Relaxed surfaces of LiLa2Mg16 (R3m)

Miller indices refer to the conventional cell with roughly a = 10.3 Å, c = 15.2 Å. A slab's termination, or an adsorbate's site, needn't be the most stable one. Unless it was free, the lattice is the bulk crystal's, which may come from another functional.

A (10-11) slab (4 La, 2 Li and 32 Mg atoms), relaxed in r2SCAN with the first 13 atoms held:
38
Lattice="7.8313 0 0 -1.0004 7.7671 0 0 0 29.8866" pbc="T T F"
Mg 2.016 0.296 12.827
Mg 6.795 5.73 12.827
La 4.499 2.93 13.101
Mg 0.514 3.057 13.214
Mg 3.864 6.867 13.214
Mg 7.288 0.478 14.35
Mg 1.89 1.825 15.537
Mg 5.262 5.66 15.537
La 1.247 5.79 15.654
Mg 4.748 0.648 15.913
Mg 6.795 2.975 15.913
Mg 3.864 3.489 17
Mg 7.745 0.075 17.485
Mg 2.749 0.885 7.823
Mg 6.305 4.927 7.823
Mg -0.015 2.085 8.158
Mg 4.761 7.515 8.158
La 2.288 4.875 8.27
Mg 4.869 2.605 9.278
Mg -0.098 6.973 9.76
Mg 2.012 2.326 10.537
Mg -0.497 3.916 10.488
Mg 4.781 5.475 10.537
Mg 2.883 7.759 10.488
Li 6.823 0.887 11.224
Mg 1.909 5.208 11.766
Mg 0.991 3.218 18.217
Mg 3.766 6.373 18.217
Mg 2.915 0.952 18.298
Mg 6.259 4.754 18.298
Li 5.823 1.766 18.874
Mg 0.906 6.09 19.345
La 3.505 3.805 20.538
Mg 0.974 1.198 20.598
Mg 5.767 6.648 20.598
Mg -0.372 3.954 20.998
Mg 2.862 7.631 20.998
Mg 6.049 1.567 21.906

A (10-11) slab (4 La, 2 Li and 32 Mg atoms), relaxed in r2SCAN with the first 13 atoms held:
38
Lattice="7.8313 0 0 -1.0004 7.7671 0 0 0 29.9391" pbc="T T F"
Li 5.828 1.762 12.461
Mg 0.889 6.105 12.915
Mg 1.016 1.176 14.015
Mg 5.794 6.61 14.015
La 3.499 3.81 14.289
Mg -0.487 3.937 14.402
Mg 2.864 7.747 14.402
Mg 6.288 1.358 15.537
Mg 0.889 2.705 16.725
Mg 4.262 6.54 16.725
La 0.247 6.67 16.841
Mg 3.748 1.528 17.101
Mg 5.794 3.855 17.101
Mg 7.517 0.276 7.902
Mg 1.872 1.906 8.946
Mg 5.18 5.667 8.946
Mg 4.794 0.624 9.324
Mg 6.824 2.933 9.324
La 1.222 5.813 9.382
Mg 3.843 3.507 10.549
Mg 7.734 0.085 11.01
Mg 2.876 0.888 11.647
Mg 6.317 4.801 11.647
Mg 1.006 3.224 11.707
Mg 3.762 6.358 11.707
Mg 2.852 4.379 18.157
Mg 6.751 0.95 18.7
Mg 1.902 1.841 19.444
Mg -0.014 4.114 19.393
Mg 5.248 5.646 19.444
Mg 2.749 7.256 19.393
Li 4.84 2.631 20.17
Mg -0.112 6.986 20.65
La 2.456 4.728 21.675
Mg 0.009 2.068 21.771
Mg 4.781 7.494 21.771
Mg 3.035 0.965 22.096
Mg 6.261 4.634 22.096

A (0001) slab (6 La, 3 Li and 48 Mg atoms), relaxed in r2SCAN with the first 19 atoms held:
57
Lattice="10.3435 0 0 -5.1717 8.9577 0 0 0 29.3728" pbc="T T F"
Li 0 5.972 12.886
Mg 2.553 1.474 13.717
Mg 7.79 1.474 13.717
Mg 5.172 6.009 13.717
Mg -2.564 4.491 13.921
Mg 2.564 4.491 13.921
Mg 0 8.933 13.921
Mg 0 2.929 14.129
Mg -2.635 7.493 14.129
Mg 2.635 7.493 14.129
Mg 5.172 2.986 14.988
La 0 0 16.448
Mg 3.622 0.297 16.455
Mg 6.721 0.297 16.455
Mg 2.068 2.988 16.455
Mg 8.275 2.988 16.455
Mg 3.618 5.672 16.455
Mg 6.725 5.672 16.455
La 0 5.972 16.487
Li 0 0 7.814
Mg 0 3.006 8.688
Mg -2.569 7.455 8.688
Mg 2.569 7.455 8.688
Mg 5.172 0.156 8.759
Mg 2.721 4.401 8.759
Mg 7.622 4.401 8.759
Mg 2.485 1.435 9.172
Mg 7.858 1.435 9.172
Mg 5.172 6.088 9.172
Mg 0 5.972 9.754
La 5.172 2.986 11.398
Mg -1.515 3.298 11.378
Mg 1.515 3.298 11.378
Mg -3.073 5.997 11.378
Mg 3.073 5.997 11.378
Mg -1.558 8.621 11.378
Mg 1.558 8.621 11.378
La 0 0 11.512
Li 5.172 2.986 17.897
Mg 0 3.028 18.809
Mg -2.549 7.444 18.809
Mg 2.549 7.444 18.809
Mg 2.59 1.496 19.055
Mg 7.753 1.496 19.055
Mg -2.571 4.488 19.138
Mg 2.571 4.488 19.138
Mg 5.172 5.967 19.055
Mg 0 8.94 19.138
Mg 0 0 20.258
La 0 5.972 21.085
La 5.172 2.986 21.253
Mg -1.592 2.838 21.616
Mg 1.592 2.838 21.616
Mg -3.51 6.16 21.616
Mg 3.51 6.16 21.616
Mg -1.918 8.917 21.616
Mg 1.918 8.917 21.616

A (11-20) slab (4 La, 2 Li and 32 Mg atoms), relaxed in r2SCAN with the first 16 atoms held:
38
Lattice="7.8313 0 0 2.0009 11.5898 0 0 0 24.4339" pbc="T T F"
Mg 0.568 0.612 11.442
La 4.583 0.787 11.442
Mg 6.917 3.537 11.442
Mg 3.93 4.671 11.442
Li 1.003 5.798 11.442
La 3.332 8.543 11.442
Mg 7.318 8.713 11.442
Mg 2.083 2.918 12.996
Mg 5.815 6.395 12.992
Mg 8.868 10.449 13.511
Mg 7.374 1.75 14.049
Mg 8.374 7.545 14.007
Mg 5.942 9.341 13.996
Mg 3.967 11.556 13.979
Mg 4.941 3.546 14.061
Mg 2.967 5.761 14.077
Mg 4.616 0.708 8.059
Mg 3.286 8.621 8.077
Mg 7.866 4.662 8.498
Mg 7.309 1.75 8.79
Mg 8.424 7.571 8.815
Mg 5.025 3.586 8.856
Mg 2.876 5.736 8.865
Mg 6.023 9.466 8.936
Mg 3.888 11.449 8.952
Mg 8.867 10.455 9.409
Mg 2.151 2.818 9.755
Mg 5.747 6.499 9.755
Mg 7.87 4.659 14.449
Mg 4.857 0.596 15.233
Mg 3.05 8.722 15.212
La 2.362 2.819 16.311
La 5.569 6.542 16.333
Li 0.011 0 16.441
Mg 7.85 9.216 16.452
Mg 6.448 3.021 16.682
Mg 1.422 6.346 16.699
Mg 4.978 10.424 16.767

A (01-12) slab (4 La, 2 Li and 32 Mg atoms), relaxed in r2SCAN with the first 18 atoms held:
38
Lattice="7.8313 0 0 0 10.3435 0 0 0 26.14" pbc="T T F"
Mg 1.514 0 10.772
Mg 5.749 3.618 10.772
Mg 5.749 6.725 10.772
Mg 2.89 2.553 11.4
Mg 0.915 5.172 11.391
Mg 2.89 7.79 11.4
Mg 7.795 2.068 12.508
Mg 3.901 5.172 12.525
Mg 7.795 8.275 12.508
Mg 4.865 2.537 13.615
Mg 4.865 7.807 13.615
Li 6.828 5.172 13.652
Mg 2.016 3.622 14.249
Mg 2.016 6.721 14.249
Mg 6.263 0 14.261
La 2.248 0 14.436
Mg 7.288 2.607 15.399
Mg 7.288 7.736 15.399
Li 0.164 0 7.946
Mg 5.77 2.409 7.964
Mg 5.77 7.935 7.964
Mg 7.088 5.172 8.416
Mg 3.058 1.534 8.512
Mg 3.058 8.81 8.512
La 3.272 5.172 8.879
Mg 0.51 2.654 9.473
Mg 0.51 7.69 9.473
La 5.52 0 10.689
La 4.486 5.172 16.17
Mg 0.588 5.172 16.472
Mg 4.727 1.584 16.618
Mg 4.727 8.76 16.618
Mg 7.523 0 17.207
Mg 1.909 2.663 17.229
Mg 1.909 7.68 17.229
Mg 2.644 0 18.106
Mg 6.654 3.455 18.221
Mg 6.654 6.889 18.221

A (02-21) slab (6 La, 3 Li and 48 Mg atoms), relaxed in r2SCAN with the first 19 atoms held:
57
Lattice="10.3435 0 0 -5.1717 10.5631 0 0 0 27.7637" pbc="T T F"
La 5.172 7.473 12.116
Mg -1.554 7.358 12.395
Mg 1.554 7.358 12.395
Mg 2.607 4.593 12.811
Mg 7.736 4.593 12.811
Mg 0 9.864 12.847
Mg 3.622 1.823 13.254
Mg 6.721 1.823 13.254
La 0 1.732 13.537
Mg -2.635 9.656 14.287
Mg 2.635 9.656 14.287
Mg 5.172 4.351 14.368
Mg 0 5.191 14.557
Mg -3.103 6.599 14.969
Mg 3.103 6.599 14.969
Li 0 8.035 15.395
Mg 2.618 3.544 15.647
Mg 7.725 3.544 15.647
Mg 5.172 8.842 15.593
La 0 3.336 8.217
Mg 3.655 3.309 8.22
Mg 6.689 3.309 8.22
Mg 2.691 0.512 8.394
Mg 7.653 0.512 8.394
Mg 5.172 5.838 8.695
Mg -3.552 8.353 9.049
Mg 3.552 8.353 9.049
La 0 8.342 9.487
Mg -2.403 5.628 9.832
Mg 2.403 5.628 9.832
Mg 0 0.302 9.97
Mg 5.172 1.177 10.295
Mg 2.1 2.527 10.694
Mg 8.244 2.527 10.694
Li 5.172 4.002 11.168
Mg 0 4.806 11.335
Mg -2.6 10.098 11.338
Mg 2.6 10.098 11.338
La 5.172 0.929 16.432
Mg 1.57 0.843 16.681
Mg 8.774 0.843 16.681
Mg 0 3.334 17.078
Mg -2.506 8.649 17.138
Mg 2.506 8.649 17.138
La 5.172 5.613 17.553
Mg -1.537 5.858 17.569
Mg 1.537 5.858 17.569
Mg 2.662 3.197 18.653
Mg 7.681 3.197 18.653
Mg 5.172 9.329 18.699
Mg 0 8.493 18.803
Mg 2.904 0.104 19.36
Mg 7.44 0.104 19.36
Li 0 1.614 19.586
Mg 5.172 2.22 19.728
Mg -3.191 7.292 19.748
Mg 3.191 7.292 19.748

A (01-11) slab (10 La, 5 Li and 80 Mg atoms), relaxed in r2SCAN with the first 26 atoms held:
95
Lattice="10.3435 0 0 -5.1717 17.6419 0 0 0 28.3445" pbc="T T F"
Mg -1.554 13.171 11.916
Mg 1.554 13.171 11.916
Li 5.172 2.852 12.418
Mg 0 3.586 12.807
Mg 0 15.492 12.965
Mg 5.172 9.774 13.098
Mg 0 10.543 13.485
Mg 3.622 0.196 13.974
Mg 6.721 0.196 13.974
Mg 2.618 8.68 14.142
Mg 7.725 8.68 14.142
La 0 0.039 14.226
Mg 2.607 2.991 14.219
Mg 7.736 2.991 14.219
La 5.172 5.953 14.246
Mg -3.103 11.808 14.228
Mg 3.103 11.808 14.228
Mg -2.635 14.94 14.311
Mg 2.635 14.94 14.311
Mg -1.554 5.774 14.488
Mg 1.554 5.774 14.488
Li 0 13.097 14.99
Mg 5.172 13.831 15.38
Mg 0 8.095 15.537
Mg 5.172 2.377 15.67
Mg 0 3.147 16.058
Mg 5.169 12.33 8.193
Mg -0.001 6.918 8.271
Mg 5.17 7.645 8.595
Mg 2.736 0.081 8.922
Mg 7.601 0.081 8.92
Mg 2.613 5.842 8.918
Mg 7.731 5.841 8.921
Mg -3.563 14.922 8.864
Mg 3.556 14.919 8.865
Mg -2.308 8.948 8.956
Mg 2.306 8.949 8.954
Mg -2.42 12.168 9.12
Mg 2.411 12.165 9.111
La -0.001 14.844 9.326
Mg 3.601 2.913 9.417
Mg 6.743 2.914 9.413
La -0.002 3.225 9.363
Li 5.172 10.152 10.036
Mg -0.003 10.822 10.144
Mg 5.171 17.193 10.31
Mg 5.171 5.207 10.513
Mg 5.168 0.326 10.915
Mg 3.599 7.57 11.443
Mg 6.74 7.57 11.443
Mg -2.613 16.096 11.543
Mg 2.612 16.095 11.543
Mg 2.035 1.521 11.61
Mg 8.308 1.52 11.609
Mg -2.593 10.388 11.601
Mg 2.589 10.387 11.601
Mg 2.473 4.727 11.704
Mg 7.868 4.726 11.703
La -0.003 7.479 11.722
La 5.172 13.401 11.78
Mg -1.563 10.447 16.548
Mg 1.561 10.448 16.547
Mg 2.658 1.255 16.719
Mg 7.685 1.254 16.723
La 5.173 10.211 16.691
Mg 3.121 4.443 16.85
Mg -2.513 13.255 16.832
Mg 2.517 13.253 16.835
La 0 16.171 16.79
Mg 7.225 4.443 16.85
Mg 2.624 7.509 16.892
Mg 7.722 7.509 16.892
Mg -3.61 16.029 17.055
Mg 3.611 16.028 17.057
Li 0.002 5.686 17.572
Mg 0 0.72 18.006
Mg 5.173 6.374 18.15
Mg 0.001 12.592 18.463
Mg 5.172 13.434 18.517
La 5.174 2.746 19.099
Mg 1.564 3.044 19.054
Mg 8.781 3.044 19.059
La 0.003 8.881 19.154
Mg -2.782 11.504 19.291
Mg 2.782 11.5 19.288
Mg 2.635 0.141 19.472
Mg 7.709 0.14 19.474
Mg 2.363 5.904 19.518
Mg 7.989 5.905 19.521
Mg 3.58 8.658 19.541
Mg 6.766 8.66 19.538
Mg -2.196 14.676 19.465
Mg 2.195 14.677 19.465
Li 5.172 16.043 20.041
Mg 0.001 16.739 20.321

A (10-10) slab (8 La, 4 Li and 64 Mg atoms), relaxed in r2SCAN with the first 32 atoms held:
76
Lattice="10.3435 0 0 0 15.1985 0 0 0 27.6147" pbc="T T F"
Mg 3.618 8.639 12.018
Mg 6.725 8.639 12.018
Mg 5.172 1.246 12.261
Mg 0 2.106 12.318
Mg 3.103 3.573 12.32
Mg 7.24 3.573 12.32
Li 0 5.07 12.318
La 0 8.67 12.318
Mg 5.172 11.171 12.293
La 0 13.697 12.318
Mg 5.172 5.9 12.355
Mg 3.622 13.705 12.615
Mg 6.721 13.705 12.615
Mg 2.607 1.039 13.823
Mg 7.736 1.039 13.823
Mg 2.635 6.312 13.839
Mg 7.709 6.312 13.839
Mg 2.553 10.967 13.792
Mg 7.79 10.967 13.792
Mg 1.554 3.573 15.004
Mg 8.79 3.573 15.004
Mg 0 11.378 15.247
Li 5.172 0.004 15.304
Mg 0 0.834 15.341
La 5.172 3.604 15.304
Mg 0 6.105 15.279
La 5.172 8.631 15.304
Mg 5.172 12.238 15.304
Mg 2.068 13.705 15.306
Mg 8.275 13.705 15.306
Mg 1.55 8.639 15.601
Mg 8.794 8.639 15.601
Mg 3.168 5.66 7.924
Mg 7.175 5.66 7.924
Mg 3.376 1.249 7.999
Mg 6.967 1.249 7.999
Mg 1.68 13.669 9.048
Mg 8.663 13.669 9.048
Mg 0 6.346 9.084
Mg 0 0.969 9.175
Mg 2.135 8.669 9.26
Mg 8.209 8.669 9.26
Li 5.172 10.149 9.433
Mg 1.564 3.529 9.496
Mg 8.78 3.529 9.496
Mg 5.172 7.229 9.539
Mg 0 11.005 9.57
La 5.172 13.866 9.589
La 5.172 3.556 9.698
Mg 2.644 11.372 10.733
Mg 7.699 11.372 10.733
Mg 2.565 0.828 10.825
Mg 7.778 0.828 10.825
Mg 2.474 6.119 10.82
Mg 7.87 6.119 10.82
Mg 2.689 5.922 16.775
Mg 7.654 5.922 16.775
Mg 2.511 11.187 16.947
Mg 7.832 11.187 16.947
Mg 2.449 1.197 16.979
Mg 7.894 1.197 16.979
Mg 3.666 13.707 17.932
Mg 6.677 13.707 17.932
La 0 13.812 17.937
La 0 3.597 18.008
Mg 0 7.248 18.054
Mg 5.172 1.105 18.183
Li 0 10.117 18.153
Mg 5.172 10.874 18.214
Mg 3.006 8.549 18.36
Mg 7.337 8.549 18.36
Mg 3.554 3.608 18.567
Mg 6.79 3.608 18.567
Mg 5.172 6.309 18.552
Mg 1.995 5.884 19.757
Mg 8.349 5.884 19.757

A (01-15) slab (8 La, 4 Li and 64 Mg atoms), relaxed in r2SCAN with the first 29 atoms held:
76
Lattice="10.3435 0 0 5.1717 15.7657 0 0 0 27.0611" pbc="T T F"
Mg 8.79 14.231 11.85
Mg 11.897 14.231 11.85
La 5.172 14.525 11.783
Mg 2.635 6.725 11.94
Mg 7.709 6.725 11.94
Mg 5.172 5.188 12.027
Mg 2.564 3.816 12.708
Mg 7.779 3.816 12.708
Mg 7.24 11.689 12.712
Mg 13.447 11.689 12.712
Mg 10.344 2.403 13.407
Mg 2.553 0.893 13.484
Mg 7.79 0.893 13.484
Mg 8.794 9.141 13.577
Mg 11.893 9.141 13.577
La 5.172 8.857 13.665
Li 10.344 12.168 14.131
Mg 5.172 2.733 14.203
Mg 10.344 15.305 14.159
Mg 3.618 5.748 14.728
Mg 6.725 5.748 14.728
La 10.344 6.042 14.662
Mg 7.709 14.008 14.819
Mg 12.978 14.008 14.819
Mg 5.172 12.471 14.905
Mg 2.068 3.207 15.591
Mg 8.275 3.207 15.591
Mg 7.779 11.099 15.587
Mg 12.908 11.099 15.587
Mg 3.605 9.898 7.887
Mg 6.738 9.898 7.887
La 10.344 10.053 8.295
Li 5.172 13.287 8.31
Mg 10.344 0.728 8.453
Mg 10.344 4.02 8.693
Mg 8.723 6.952 8.817
Mg 11.964 6.952 8.817
Mg 10.344 13.673 9.19
Mg 7.783 15.278 9.193
Mg 12.904 15.278 9.193
La 5.172 7.289 9.349
Mg 7.785 12.252 9.637
Mg 12.902 12.252 9.637
Mg 3.179 4.419 9.695
Mg 7.164 4.419 9.695
Mg 5.172 10.918 10.502
Mg 1.567 1.938 10.649
Mg 8.776 1.938 10.649
Mg 7.763 9.401 10.683
Mg 12.924 9.401 10.683
La 5.172 1.572 10.979
Mg 10.344 7.978 11.21
Li 10.344 4.91 11.385
Mg 10.344 11.241 11.414
La 10.344 0.215 16.001
Mg 10.344 9.461 16.247
Mg 2.74 8.24 16.34
Mg 7.604 8.24 16.34
Mg 3.603 0.742 16.478
Mg 6.741 0.742 16.478
Li 5.172 3.827 16.87
Mg 5.172 10.17 17.149
Mg 5.172 6.779 17.339
La 10.344 13.439 17.309
Mg 2.01 5.634 17.562
Mg 8.334 5.634 17.562
Mg 6.732 13.156 17.667
Mg 13.955 13.156 17.667
Mg 10.344 3.152 17.984
Mg 8.618 10.705 18.433
Mg 12.069 10.705 18.433
Mg 3.067 3.077 18.731
Mg 7.277 3.077 18.731
Mg 1.748 0.322 18.864
Mg 8.596 0.322 18.864
Mg 5.172 0.92 19.086

A (12-32) slab (8 La, 4 Li and 64 Mg atoms), relaxed in r2SCAN with the first 29 atoms held:
76
Lattice="11.7612 0 0 1.3323 12.9051 0 0 0 27.7267" pbc="T T F"
Li 1.335 4.616 11.831
Mg 1.633 7.889 11.811
Mg 7.514 7.81 11.87
Mg 10.443 6.79 12.147
Mg 7.913 4.887 12.195
La 2.888 11.381 12.249
Mg 5.925 2.505 12.46
Mg 2.979 2.112 12.763
Mg 8.859 2.078 12.789
Mg 11.806 1.675 13.079
La 4.437 5.709 13.296
Mg 11.164 12.186 13.328
Mg 8.624 10.294 13.384
Mg 5.667 9.212 13.721
Mg 11.548 9.264 13.683
Mg 5.995 12.476 13.717
Mg 10.443 4.3 14.005
Mg 0.723 6.456 14.296
Mg 2.743 8.633 14.623
Li 7.216 0.471 14.923
Mg 7.514 3.744 14.904
Mg 1.633 3.665 14.962
Mg 4.562 2.645 15.24
Mg 2.032 0.742 15.287
La 8.768 7.235 15.342
Mg 1.377 11.265 15.553
Mg 4.311 10.837 15.881
Mg 10.192 10.872 15.856
Mg 7.257 10.435 16.171
Mg 10.312 12.588 8.007
Mg 10.804 2.053 8.17
Mg 7.56 11.844 8.682
Mg 1.275 4.006 8.751
Li 6.793 8.638 8.81
Mg 1.432 11.9 8.772
Mg 2.041 9.098 9.134
Mg 4.436 11.113 9.115
La 7.439 2.54 9.406
Mg 11.839 6.708 9.419
Mg 8.88 6.154 9.493
Mg 3.054 6.238 9.61
Mg 5.983 5.773 10.014
Mg 1.458 1.381 10.164
Mg 3.98 3.493 10.229
La 10.344 9.885 10.348
Mg 4.438 0.551 10.575
Mg 10.233 0.489 10.681
Mg 10.505 3.759 10.72
Mg 4.515 8.44 10.958
Mg 6.56 10.606 11.184
Mg 8.639 12.748 11.547
La 10.312 1.539 16.412
Mg 2.753 6.186 16.52
Mg 5.275 8.051 16.488
Mg 5.653 5.121 16.766
Mg 11.522 5.074 16.803
Mg 11.86 8.364 16.798
Mg 4.571 0.157 17.018
Mg 6.674 2.242 17.325
Mg 8.641 4.493 17.686
Li 2.708 9.191 17.943
Mg 3.097 12.385 18.126
Mg 8.776 12.343 18.202
La 2.848 3.113 18.262
Mg 9.163 9.427 18.35
Mg 11.852 11.339 18.385
Mg 7.199 7.094 18.71
Mg 10.162 6.764 18.951
La 5.828 10.328 19.143
Mg 1.329 6.367 19.192
Mg 4.317 6.673 19.162
Mg 11.148 3.946 19.526
Mg 11.683 1.097 19.636
Mg 8.649 1.964 19.554
Mg 6.104 4.146 19.677
Mg 5.358 1.089 19.809

A (11-23) slab (6 La, 3 Li and 48 Mg atoms), relaxed in r2SCAN with the first 19 atoms held:
57
Lattice="7.8313 0 0 -1.0004 16.5621 0 0 0 25.6188" pbc="T T F"
Mg 6.263 2.242 11.439
Mg 1.89 10.505 11.485
La 2.248 2.303 11.603
Mg 7.288 5.082 11.593
La 4.499 7.834 11.631
Mg 2.9 13.352 11.623
Mg 3.864 16.201 11.722
Mg 0.514 7.894 11.79
Mg 6.795 10.439 12.693
Li 5.828 13.746 12.678
Mg 1.016 15.407 12.696
Mg 4.748 4.504 13.056
Mg 1.89 5.721 13.271
Mg 7.288 0.197 13.417
Mg 3.864 11.265 13.566
Mg 1.016 12.503 13.78
Mg 4.748 1.593 14.143
Mg 6.795 6.563 14.14
Mg -0.086 3.265 14.18
Mg -0.504 14.73 7.84
Mg 6.133 12.031 7.853
Mg 2.801 3.619 7.988
Mg 4.015 6.447 8.046
Mg 1.37 1.047 8.152
Mg 4.753 9.36 8.215
La 2.261 12.008 8.325
La 5.343 1.008 8.395
Mg -0.114 3.543 9.005
Li 7.014 6.826 9.03
Mg 2.031 8.519 9.066
Mg 4.753 14.238 9.421
Mg 1.854 15.4 9.6
Mg -0.492 9.921 9.65
Mg 4.87 4.369 9.935
Mg 2.035 5.614 10.178
Mg 6.777 16.234 10.502
Mg 4.802 11.32 10.575
Mg -0.094 12.977 10.568
Mg 1.876 0.853 14.961
Mg 5.25 9.125 15
La 1.217 9.198 15.054
La 3.495 14.678 15.062
Mg 6.233 12.047 15.16
Mg 2.914 3.646 15.265
Mg 3.94 6.488 15.332
Mg -0.329 14.773 15.442
Mg 1.101 5.839 16.344
Li 5.842 4.103 16.441
Mg 6.724 0.5 16.456
Mg 3.617 11.435 16.673
Mg 0.842 12.404 16.947
Mg 3.862 1.222 17.071
Mg 6.46 7.315 17.117
Mg 0.829 2.771 17.164
Mg 3.533 8.498 17.525
Mg 6.433 10.337 17.648
Mg 5.639 13.675 17.572

A (10-14) slab (6 La, 3 Li and 48 Mg atoms), relaxed in r2SCAN with the first 24 atoms held:
57
Lattice="10.3435 0 0 0 12.9737 0 0 0 26.5165" pbc="T T F"
Mg 2.537 3.813 11.318
Mg 7.807 3.813 11.318
Mg 5.172 2.407 11.689
Mg 3.103 8.869 11.701
Mg 7.24 8.869 11.701
Mg 2.553 0.947 12.086
Mg 7.79 0.947 12.086
Mg 1.554 6.398 12.749
Mg 8.79 6.398 12.749
La 5.172 6.135 12.895
Mg 0 12.742 13.034
Li 0 9.456 13.078
Mg 2.564 11.223 13.453
Mg 7.779 11.223 13.453
Mg 5.172 0.052 13.847
Mg 5.172 9.746 13.857
La 0 3.37 14.025
Mg 3.622 3.1 14.148
Mg 6.721 3.1 14.148
Mg 2.635 8.54 14.816
Mg 7.709 8.54 14.816
Mg 2.068 0.622 15.199
Mg 8.275 0.622 15.199
Mg 0 7.134 15.187
Mg 2.534 12.359 8.012
Mg 7.81 12.359 8.012
Mg 0 10.724 8.068
Mg 2.693 9.354 8.666
Mg 7.651 9.354 8.666
Mg 3.568 1.82 9.224
Mg 6.775 1.82 9.224
Li 5.172 4.655 9.617
La 0 1.404 9.734
Mg 5.172 7.965 9.652
Mg 2.624 6.444 9.828
Mg 7.72 6.444 9.828
Mg 0 8.249 10.169
Mg 0 5.02 10.415
La 5.172 11.641 10.573
Mg 1.507 11.308 10.686
Mg 8.837 11.308 10.686
Mg 2.623 5.679 15.56
Mg 7.72 5.679 15.56
La 0 10.79 16.087
Mg 3.61 11.128 16.376
Mg 6.734 11.128 16.376
Mg 5.172 4.378 16.49
Li 5.172 1.212 16.669
Mg 2.471 3.043 17.014
Mg 7.873 3.043 17.014
La 5.172 8.071 17.065
Mg 0 1.418 17.179
Mg 0 4.982 17.45
Mg 1.612 8.008 17.692
Mg 8.732 8.008 17.692
Mg 3.349 5.629 18.557
Mg 6.994 5.629 18.557

A (21-31) slab (8 La, 4 Li and 64 Mg atoms), relaxed in r2SCAN with the first 31 atoms held:
76
Lattice="7.8313 0 0 3.0013 18.1377 0 0 0 29.4208" pbc="T T F"
Mg 5.942 8.206 12.209
Mg 3.57 17.25 12.168
La 7.585 17.417 12.218
Mg 5.815 5.097 12.332
Mg 3.967 10.325 12.857
Mg 6.917 1.916 13.002
Mg 8.868 9.131 12.99
Mg 3.93 3.003 13.325
Mg 9.375 12.055 13.298
Li 1.003 4.082 13.647
Mg 9.868 14.98 13.651
Mg 6.942 13.779 13.799
Mg 2.083 0.879 14.315
La 3.332 6.714 14.429
Mg 4.968 15.907 14.415
Mg 7.318 6.877 14.478
Mg 4.084 12.874 14.641
Mg 10.375 17.597 14.991
Mg 5.815 4.213 15.302
Mg 4.941 1.177 15.514
Mg 2.569 10.221 15.473
La 6.584 10.388 15.522
Mg 7.816 16.206 15.636
Mg 2.967 3.296 16.162
Mg 7.867 2.102 16.295
Mg 8.918 13.025 16.307
Mg 8.374 5.026 16.603
Mg 5.931 14.111 16.63
Mg 8.868 7.951 16.955
Li 3.004 15.191 16.951
Mg 5.942 6.75 17.104
Mg 6.216 2.993 7.861
La 2.359 2.763 8.209
Mg 4.684 0.202 8.697
Mg 1.382 6.185 8.774
Mg 6.919 12.176 9.147
La 5.567 6.242 9.181
Mg 6.85 15.27 9.16
Mg 4.884 17.422 9.388
Mg 9.894 16.084 9.721
Mg 7.838 8.903 9.763
Mg 4.935 10.019 9.836
Mg 7.345 0.952 9.897
Mg 7.847 3.859 10.413
Mg 4.945 2.682 10.539
Li 2.005 11.086 10.467
Mg 3.042 7.973 10.897
Mg 2.95 4.832 11.053
Mg 8.476 13.858 11.132
La 4.423 13.769 11.273
Mg 2.051 1.743 11.384
Mg 8.366 6.491 11.688
Mg 6.802 11.223 12.003
Mg 4.059 11.951 17.665
La 5.347 17.906 17.691
Mg 3.983 8.86 17.76
Mg 9.344 17.942 17.788
Mg 3.117 5.867 17.985
Mg 9.259 10.584 18.279
La 5.515 3.336 18.708
Mg 1.544 3.219 18.759
Mg 6.926 12.26 18.772
Mg 7.68 15.453 18.836
Mg 6.766 9.097 18.986
Mg 8.049 6.131 19.438
Mg 4.832 14.453 19.413
Mg 9.787 13.314 19.461
Mg 10.389 16.204 20.038
Mg 5.196 6.687 20.111
Mg 7.846 1.036 20.182
Li 2.259 8.2 20.228
Mg 5.011 0.103 20.393
Mg 2.851 4.995 20.907
Mg 5.301 17.076 20.927
Mg 2.831 1.992 21.104
Mg 7.797 3.83 21.349
